Relaxed surfaces of CsLa3Ni8Ge8 (P2/c)

Miller indices refer to the conventional cell with roughly a = 21.8 Å, b = 4.2 Å, c = 8.3 Å, beta = 92.1°. A slab's termination, or an adsorbate's site, needn't be the most stable one. Unless it was free, the lattice is the bulk crystal's, which may come from another functional.

A (010) slab (6 Cs, 48 Ge, 18 La and 48 Ni atoms), relaxed in r2SCAN with the first 40 atoms held:
120
Lattice="8.3326 0 0 -0.8158 21.7751 0 0 0 27.7289" pbc="T T F"
Ge 6.295 2.562 12.403
Ni 4.146 3.464 12.433
Ni 7.537 18.311 12.433
Ge 5.389 19.213 12.403
Ni 3.706 8.396 12.664
Ge 1.641 9.544 12.714
Ge 1.71 12.231 12.714
Ni -0.355 13.379 12.664
La 1.758 5.995 12.78
La 5.925 5.995 12.825
La 1.592 15.78 12.78
La 5.759 15.78 12.825
Ni 7.872 8.396 12.94
Ge 5.807 9.544 12.89
Ge 5.876 12.231 12.89
Ni 3.811 13.379 12.94
Ge 2.128 2.562 13.201
Ni -0.021 3.464 13.172
Ni 3.371 18.311 13.172
Ge 1.222 19.213 13.201
Ni 5.879 3.457 14.492
Ni 5.805 18.318 14.492
Ge 3.762 4.425 14.6
Ge -0.412 17.351 14.6
Ge 3.866 7.306 14.802
Ni 1.797 8.409 14.786
Ni 1.553 13.366 14.786
Ge -0.516 14.469 14.802
Cs 0 0 14.909
Cs 4.166 0 14.909
La -0.408 10.888 14.909
La 3.758 10.888 14.909
Ge 8.033 7.306 15.015
Ni 5.963 8.409 15.031
Ni 5.72 13.366 15.031
Ge 3.65 14.469 15.015
Ge 7.929 4.425 15.218
Ge 3.754 17.351 15.218
Ni 1.712 3.457 15.326
Ni 1.638 18.318 15.326
Ge 6.454 3.19 8.052
Ge 5.229 18.585 8.052
Ni 4.315 3.923 8.341
Ni 7.368 17.852 8.341
La 5.891 6.303 8.444
La 5.792 15.472 8.444
La 1.694 6.246 8.482
Ge 1.672 9.545 8.454
Ge 5.861 9.523 8.526
Ge 1.679 12.23 8.454
Ge 5.822 12.252 8.526
La 1.657 15.529 8.482
Ge 2.199 3.123 8.699
Ge 1.152 18.652 8.699
Ni 3.764 8.544 8.834
Ni -0.413 13.231 8.834
Ni 0.052 3.794 8.993
Ni 7.944 8.53 8.953
Ni 3.74 13.245 8.953
Ni 3.298 17.981 8.993
Cs 4.18 0.009 10.073
Cs 7.503 21.766 10.073
Ni 5.944 3.633 10.296
Ni 5.739 18.142 10.296
Ge 3.807 4.605 10.469
Ge -0.456 17.17 10.469
Ni 1.768 8.41 10.563
Ni 1.582 13.365 10.563
Ge 3.832 7.2 10.699
Ni 5.909 8.415 10.706
La 3.775 10.87 10.666
La 7.908 10.905 10.666
Ni 5.774 13.36 10.706
Ge -0.482 14.575 10.699
Ge 8.003 7.27 10.872
Ge 3.681 14.505 10.872
Ni 1.775 3.524 11.056
Ge 7.967 4.471 11.07
Ge 3.716 17.304 11.07
Ni 1.575 18.251 11.056
Ge 6.31 2.572 16.612
Ge 5.373 19.203 16.612
Ni 4.142 3.444 16.657
Ni 7.541 18.331 16.657
Ni 3.737 8.441 16.934
Ge 1.649 9.584 16.853
Ge 1.702 12.191 16.853
Ni -0.386 13.334 16.934
Ge 5.811 9.629 16.99
Ge 5.872 12.146 16.99
La 5.823 6.035 17.136
Ni 7.875 8.456 17.12
Ni 3.808 13.319 17.12
La 5.86 15.74 17.136
La 1.748 5.991 17.171
La 1.602 15.784 17.171
Ni -0.051 3.54 17.405
Ni 3.401 18.235 17.405
Ge 2.109 2.578 17.458
Ge 1.242 19.198 17.458
Ni 5.981 3.7 18.564
Ni 5.702 18.075 18.564
Ni 1.649 8.409 18.794
Ni 1.702 13.366 18.794
Ni 5.851 8.446 18.917
Ni 5.832 13.329 18.917
Ge 3.824 4.201 19.013
Ge -0.473 17.574 19.013
La -0.39 10.843 19.106
La 3.74 10.932 19.106
Cs 4.241 0.034 19.176
Ge 3.755 7.54 19.177
Ge -0.405 14.235 19.177
Cs 7.442 21.741 19.176
Ni 1.606 3.834 19.295
Ge 7.917 7.406 19.258
Ge 3.766 14.369 19.258
Ni 1.745 17.941 19.295
Ge 7.837 4.753 19.399
Ge 3.846 17.022 19.399

A (001) slab (4 Cs, 32 Ge, 12 La and 32 Ni atoms), relaxed in r2SCAN with the first 38 atoms held:
80
Lattice="4.2131 0 0 0 21.7904 0 0 0 31.431" pbc="T T F"
Ge 1.707 2.792 12.454
Ge 2.195 12.471 12.51
La 2.129 16.021 12.494
Ni 0.123 8.648 12.566
Ni 0.123 13.611 12.623
La 2.129 6.237 12.695
Ge 2.195 9.788 12.679
Ge 1.707 19.466 12.736
Ni 3.796 3.702 12.836
Ge 0.309 17.666 14.438
Ni 2.245 13.695 14.53
Ni 1.737 3.775 14.567
Cs 0 0.312 14.676
Ge 4.107 7.624 14.702
La 0 11.207 14.676
Ge 0.107 14.791 14.65
Ni 1.969 8.72 14.822
Ni 2.476 18.64 14.785
Ge 3.904 4.749 14.914
Ni 0.417 18.712 16.517
Ge 2.506 2.948 16.617
Ni 4.09 8.804 16.729
Ge 2.018 12.627 16.673
La 2.084 16.177 16.658
Ge 2.018 9.944 16.843
Ni 4.09 13.767 16.787
La 2.084 6.393 16.858
Ge 2.506 19.622 16.899
Ni 0.417 3.858 16.999
Ge 3.904 17.822 18.602
Ni 2.476 3.93 18.73
Ni 1.969 13.851 18.694
Cs 0 0.468 18.84
La 0 11.363 18.84
Ge 4.107 14.947 18.813
Ge 0.107 7.78 18.866
Ni 1.737 18.796 18.949
Ni 2.245 8.876 18.986
Ge 2.464 3.198 8.12
La 2.031 15.684 8.203
Ge 2.028 12.392 8.256
Ge 2.792 18.782 8.34
Ge 2.07 9.625 8.354
Ni 0.687 18 8.407
La 2.056 6.325 8.458
Ni 0.345 3.823 8.696
Ni 4.122 13.362 8.658
Ni 4.177 8.665 8.752
Cs 0.269 0.15 9.844
Ni 1.99 13.551 10.343
Ni 2.418 3.768 10.384
La 4.209 11.064 10.45
Ge 4.007 17.366 10.392
Ni 2.087 8.596 10.533
Ge 4.119 14.692 10.543
Ge 4.205 7.387 10.647
Ni 1.889 18.402 10.616
Ge 0.262 4.688 10.788
Ni 3.811 18.57 12.371
Ge 0.319 4.886 19.097
Ge 1.768 3.112 20.81
Ge 2.121 12.726 20.778
Ge 2.069 10.157 20.911
La 2.044 16.271 20.937
Ni 4.078 18.818 20.853
Ge 1.967 19.952 20.888
Ni 4.163 8.992 20.988
Ni 0.027 13.836 20.955
Ni 3.863 4.016 21.2
La 2.042 6.586 21.158
Ni 2.057 18.502 22.603
Ni 1.826 4.346 22.744
Ni 2.075 13.945 22.701
Ni 1.966 8.965 22.835
Cs 3.98 0.623 23.033
La 4.185 11.483 22.989
Ge 4.164 17.685 22.998
Ge 4.176 14.896 23.068
Ge 4.077 8.03 23.196
Ge 3.956 5.133 23.273

A (101) slab (4 Cs, 32 Ge, 12 La and 32 Ni atoms), relaxed in r2SCAN with the first 40 atoms held:
80
Lattice="4.2131 0 0 0 23.6188 0 0 0 33.1899" pbc="T T F"
Ni 2.476 8.043 13.226
Ge 0.309 9.077 13.208
Ge 2.195 14.618 13.181
Ge 0.107 19.995 13.261
Ni 0.123 13.511 13.477
Ni 2.245 18.927 13.536
Ni 0.417 0.704 13.626
Ge 2.506 1.69 13.663
La 2.129 11.301 14.447
Cs 0 4.841 14.549
La 0 16.651 14.549
La 2.084 22 14.651
Ge 1.707 7.992 15.436
Ni 3.796 8.979 15.473
Ni 1.969 14.374 15.563
Ni 4.09 19.79 15.622
Ge 4.107 13.307 15.837
Ge 3.904 0.606 15.891
Ni 1.737 1.64 15.872
Ge 2.018 18.683 15.918
Ge 3.904 10.691 17.049
Ge 2.018 16.232 17.022
Ni 1.737 9.657 17.068
Ge 4.107 21.609 17.103
Ni 4.09 15.125 17.318
Ni 1.969 20.541 17.377
Ni 3.796 2.318 17.467
Ge 1.707 3.304 17.504
La 2.084 12.915 18.288
Cs 0 6.455 18.39
La 0 18.264 18.39
La 2.129 23.614 18.492
Ge 2.506 9.606 19.277
Ni 0.417 10.592 19.314
Ni 2.245 15.988 19.404
Ni 0.123 21.404 19.463
Ge 0.309 2.219 19.732
Ni 2.476 3.253 19.713
Ge 0.107 14.92 19.678
Ge 2.195 20.297 19.759
Ge 3.988 20.766 8.247
Ni 1.859 21.689 8.47
Ge 4.089 18.157 9.3
Ni 3.895 22.565 9.776
Ge 1.796 23.539 9.827
Ni 1.98 17.433 9.983
Cs 0.135 3.151 10.571
La 0.03 15.059 10.747
La 2.059 20.236 10.734
La 2.284 9.587 10.868
Ge 2.437 6.459 11.453
Ni 0.327 7.343 11.718
Ge 0.163 11.755 11.724
Ni 4.19 18.071 11.722
Ni 2.269 12.727 11.909
Ge 0.35 22.597 12.048
Ni 2.514 0.004 12.064
Ge 2.097 17.013 12.212
Ge 0.022 23.317 20.79
Ni 2.514 11.268 20.886
Ge 0.35 12.285 20.904
Ge 2.176 17.854 20.891
Ni 0.094 16.773 21.146
Ni 0.353 3.867 21.29
Ni 2.116 22.233 21.278
Ge 2.466 4.72 21.559
La 2.098 14.578 22.17
La 4.192 19.972 22.313
La 2.122 1.588 22.361
Cs 0.121 8.09 22.396
Ni 4.18 22.866 23.006
Ge 1.801 11.301 23.128
Ni 3.899 12.274 23.172
Ni 1.986 17.635 23.259
Ge 4.11 16.535 23.537
Ge 2.071 22.114 23.677
Ni 1.86 13.154 24.471
Ni 4.131 18.554 24.628
Ge 3.987 14.061 24.713
Ge 2.034 19.507 24.708

A (101) slab (6 Cs, 48 Ge, 18 La and 48 Ni atoms), relaxed in r2SCAN with the first 40 atoms held:
120
Lattice="4.2131 0 0 0 23.6188 0 0 0 40.8721" pbc="T T F"
Ge 3.904 10.691 17.049
Ge 2.018 16.232 17.022
Ni 1.737 9.657 17.068
Ge 4.107 21.609 17.103
Ni 4.09 15.125 17.318
Ni 1.969 20.541 17.377
Ni 3.796 2.318 17.467
Ge 1.707 3.304 17.504
La 2.084 12.915 18.288
Cs 0 6.455 18.39
La 0 18.264 18.39
La 2.129 23.614 18.492
Ge 2.506 9.606 19.277
Ni 0.417 10.592 19.314
Ni 2.245 15.988 19.404
Ni 0.123 21.404 19.463
Ge 0.309 2.219 19.732
Ni 2.476 3.253 19.713
Ge 0.107 14.92 19.678
Ge 2.195 20.297 19.759
Ni 2.476 11.271 20.909
Ge 0.309 12.304 20.89
Ge 2.195 17.846 20.863
Ge 0.107 23.222 20.944
Ni 0.123 16.739 21.159
Ni 2.245 22.155 21.218
Ni 0.417 3.932 21.308
Ge 2.506 4.918 21.345
La 2.129 14.529 22.129
Cs 0 8.069 22.232
La 0 19.878 22.232
La 2.084 1.609 22.334
Ge 1.707 11.22 23.118
Ni 3.796 12.206 23.155
Ni 1.969 17.602 23.245
Ni 4.09 23.018 23.304
Ge 4.107 16.534 23.519
Ge 3.904 3.833 23.573
Ni 1.737 4.867 23.554
Ge 2.018 21.911 23.6
Ge 4.011 20.723 8.224
Ni 1.882 21.645 8.453
Ge 4.103 18.117 9.289
Ni 3.922 22.529 9.753
Ge 1.825 23.502 9.801
Ni 1.989 17.411 10.026
Cs 0.155 3.119 10.546
La 2.093 20.197 10.723
La 0.007 15.063 10.766
La 2.232 9.576 10.867
Ge 2.402 6.452 11.417
Ni 0.29 7.343 11.709
Ge 0.11 11.759 11.654
Ni 4.12 17.995 11.677
Ni 2.215 12.759 11.877
Ge 0.393 22.568 12.018
Ni 2.557 23.587 12.038
Ge 2.038 17.048 12.287
Ni 2.432 8.021 13.195
Ge 2.166 14.625 13.239
Ge 0.187 19.89 13.203
Ge 0.272 9.048 13.25
Ni 0.083 13.478 13.357
Ni 0.467 0.671 13.609
Ge 2.555 1.652 13.639
Ni 2.358 18.929 13.666
La 2.092 11.329 14.403
Cs 4.192 4.848 14.485
La 4.194 16.613 14.619
La 2.122 21.968 14.612
Ge 1.668 8.003 15.432
Ni 3.758 8.987 15.492
Ni 1.952 14.372 15.613
Ni 4.141 19.779 15.586
Ge 4.087 13.296 15.797
Ge 3.928 0.609 15.88
Ni 1.765 1.64 15.858
Ge 2.053 18.687 15.966
Ge 4.097 1.215 24.748
Ge 3.924 13.913 24.734
Ge 2.006 19.462 24.719
Ni 1.76 12.875 24.759
Ni 4.074 18.357 24.989
Ni 1.967 0.155 25.081
Ni 3.772 5.545 25.131
Ge 1.68 6.515 25.232
La 2.113 16.159 26.007
La 2.069 3.243 26.098
La 0.007 21.542 26.074
Cs 4.163 9.618 26.173
Ni 0.225 1.022 27.048
Ge 2.55 12.819 26.965
Ni 0.463 13.801 26.991
Ni 2.32 19.293 27.103
Ge 0.169 18.232 27.344
Ge 0.217 5.404 27.41
Ge 2.261 0.011 27.479
Ni 2.374 6.415 27.494
Ge 4.136 2.89 28.415
Ni 2.554 14.483 28.572
Ge 0.392 15.491 28.597
Ge 2.187 21.135 28.582
Ni 0.103 20.051 28.854
Ni 2.006 1.899 29.006
Ni 0.25 7.031 29.017
Ge 2.365 7.904 29.308
La 2.12 17.82 29.842
La 4.194 23.233 29.999
La 2.053 4.777 30.061
Cs 0.105 11.319 30.109
Ni 4.148 2.481 30.662
Ge 1.827 14.534 30.814
Ni 3.924 15.509 30.857
Ni 1.99 20.879 30.937
Ge 4.119 19.776 31.23
Ge 2.044 1.736 31.38
Ni 1.884 16.398 32.144
Ni 4.128 21.8 32.313
Ge 4.01 17.305 32.386
Ge 2.03 22.756 32.392

A (012) slab (8 Cs, 64 Ge, 24 La and 64 Ni atoms), relaxed in r2SCAN:
160
Lattice="11.8504 0 0 -0.5736 21.7828 0 0 0 28.2392" pbc="T T F"
Ni 6.752 3.641 8.56
Ni 1.29 8.395 8.643
Ni 3.707 8.461 8.63
Ni 4.36 3.585 8.728
Ni 10.135 13.313 8.703
Ni 0.748 13.411 8.696
Ni 9.424 18.26 8.734
Ni 6.883 18.018 8.841
Cs 2.349 21.685 8.919
Cs 8.862 0.018 9.031
Ge 8.728 4.566 9.257
La 5.577 5.926 9.348
Ge 0.229 2.746 9.384
La 11.506 6.077 9.372
Ge -0.398 19.011 9.357
La 2.554 10.817 9.502
La 5.529 15.445 9.508
Ge 2.325 4.189 9.556
Ge 5.537 9.46 9.589
La 8.464 10.741 9.62
Ge 2.6 14.375 9.638
La 11.354 15.607 9.553
Ge 2.734 16.983 9.646
Ge 8.608 7.095 9.676
Ge 11.353 9.384 9.674
Ge 5.587 11.977 9.732
Ge 4.847 18.628 9.668
Ge 8.329 14.215 9.769
Ge 2.546 6.995 9.914
Ge 11.41 11.987 10.012
Ge 5.665 2.357 10.09
Ge 8.338 16.92 10.135
Ni 10.305 3.489 10.609
Ni 1.061 18.016 10.804
Ni 7.028 8.21 10.91
Ni 7.634 3.362 10.963
Ni 4.049 13.138 11.032
Ni 4.227 8.169 11.134
Ni 10.266 18.031 11.107
Ni 3.73 3.229 11.238
Ni 0.87 8.187 11.221
Ni 9.973 8.221 11.221
Ni 1.29 13.147 11.237
Ni 6.93 13.098 11.336
Ni 9.702 13.088 11.308
Ni 6.423 17.915 11.324
Ni 1.111 3.26 11.479
Ni 3.718 18.029 11.604
Ge 5.732 4.137 12.177
Ge 8.402 18.841 12.23
Ge 9.13 2.346 12.369
Ge 5.679 7.038 12.524
Ge 2.576 9.26 12.46
Ge 11.42 14.176 12.53
Cs 5.236 21.405 12.528
La 2.619 5.662 12.554
La 8.492 5.729 12.582
Ge 8.364 9.235 12.621
La 5.494 10.584 12.645
Ge -0.21 16.995 12.617
Cs 11.144 21.471 12.553
Ge 11.221 4.151 12.662
Ge 11.391 7.004 12.67
La 11.427 10.585 12.673
Ge 2.673 11.948 12.653
Ge 5.357 14.165 12.733
La 2.506 15.479 12.708
Ge 8.387 11.914 12.785
La 8.384 15.448 12.77
Ge 1.91 18.845 12.825
Ge 2.597 2.265 12.988
Ge 5.262 17.05 13.052
Ni 7.312 3.158 13.63
Ni 9.908 17.943 13.821
Ni 4.58 3.147 13.912
Ni 4.038 8.05 13.882
Ni 1.241 8.053 14.009
Ni 1.031 13.018 13.984
Ni 7.234 17.95 14.041
Ni 9.778 8.061 14.124
Ni 10.089 13.012 14.116
Ni 0.783 3.123 14.198
Ni 6.776 13.02 14.23
Ni 6.986 8.054 14.255
Ni 3.437 17.926 14.327
Ni 9.959 3.13 14.419
Ni 3.979 13.023 14.357
Ni 0.705 17.915 14.609
Ge 2.754 4.023 15.188
Ge 5.42 18.807 15.251
Ge 6.107 2.228 15.415
La 5.511 5.594 15.531
La 11.483 5.625 15.47
Ge 2.66 6.908 15.506
Ge 11.48 9.159 15.455
Ge 8.227 4.078 15.622
Ge 5.344 9.125 15.587
La 2.523 10.488 15.594
La 8.44 10.488 15.567
Ge 11.504 11.837 15.619
Ge 8.476 14.069 15.57
Ge 8.646 16.922 15.577
Ge 8.447 6.897 15.709
Ge 2.338 14.035 15.715
La 11.375 15.344 15.657
La 5.398 15.411 15.685
Cs 8.15 21.385 15.686
Cs 2.207 21.45 15.711
Ge 5.441 11.813 15.779
Ge 10.737 18.727 15.871
Ge 11.465 2.232 16.01
Ge 2.285 16.936 16.063
Ni 4.298 3.044 16.635
Ni 6.905 17.813 16.76
Ni 1.594 3.158 16.916
Ni 1.087 7.975 16.903
Ni 10.166 7.985 16.931
Ni 6.727 7.926 17.002
Ni 7.147 12.885 17.018
Ni 9.894 12.852 17.019
Ni 4.287 17.844 17.001
Ni 9.601 3.042 17.132
Ni 3.79 12.904 17.105
Ni 3.968 7.935 17.207
Ni 0.989 12.863 17.329
Ni 0.383 17.71 17.276
Ni 6.956 3.057 17.435
Ni 9.562 17.584 17.631
Ge 11.529 4.152 18.104
Ge 2.352 18.716 18.149
Ge 8.457 9.086 18.227
Ge 5.471 14.077 18.325
Ge 11.538 6.858 18.47
Ge 2.429 9.095 18.507
Ge 3.17 2.445 18.572
Ge 5.283 4.09 18.594
Ge 5.417 6.698 18.601
La 11.403 10.332 18.619
Ge 2.48 11.612 18.65
Ge 8.514 11.688 18.566
Ge 11.259 13.978 18.563
La 8.513 5.466 18.687
La 2.487 5.628 18.731
La 5.462 10.256 18.737
Ge 5.692 16.884 18.683
Ge 8.414 2.062 18.882
La 8.361 14.996 18.867
La 2.439 15.146 18.891
Ge 7.788 18.326 18.855
Ge 11.139 16.507 18.983
Cs 11.005 21.055 19.208
Cs 5.094 21.171 19.32
Ni 1.134 3.055 19.398
Ni 10.443 2.813 19.506
Ni 7.269 7.662 19.543
Ni 9.732 7.759 19.536
Ni 3.657 17.488 19.512
Ni 4.31 12.612 19.61
Ni 6.727 12.677 19.597
Ni 1.264 17.431 19.68
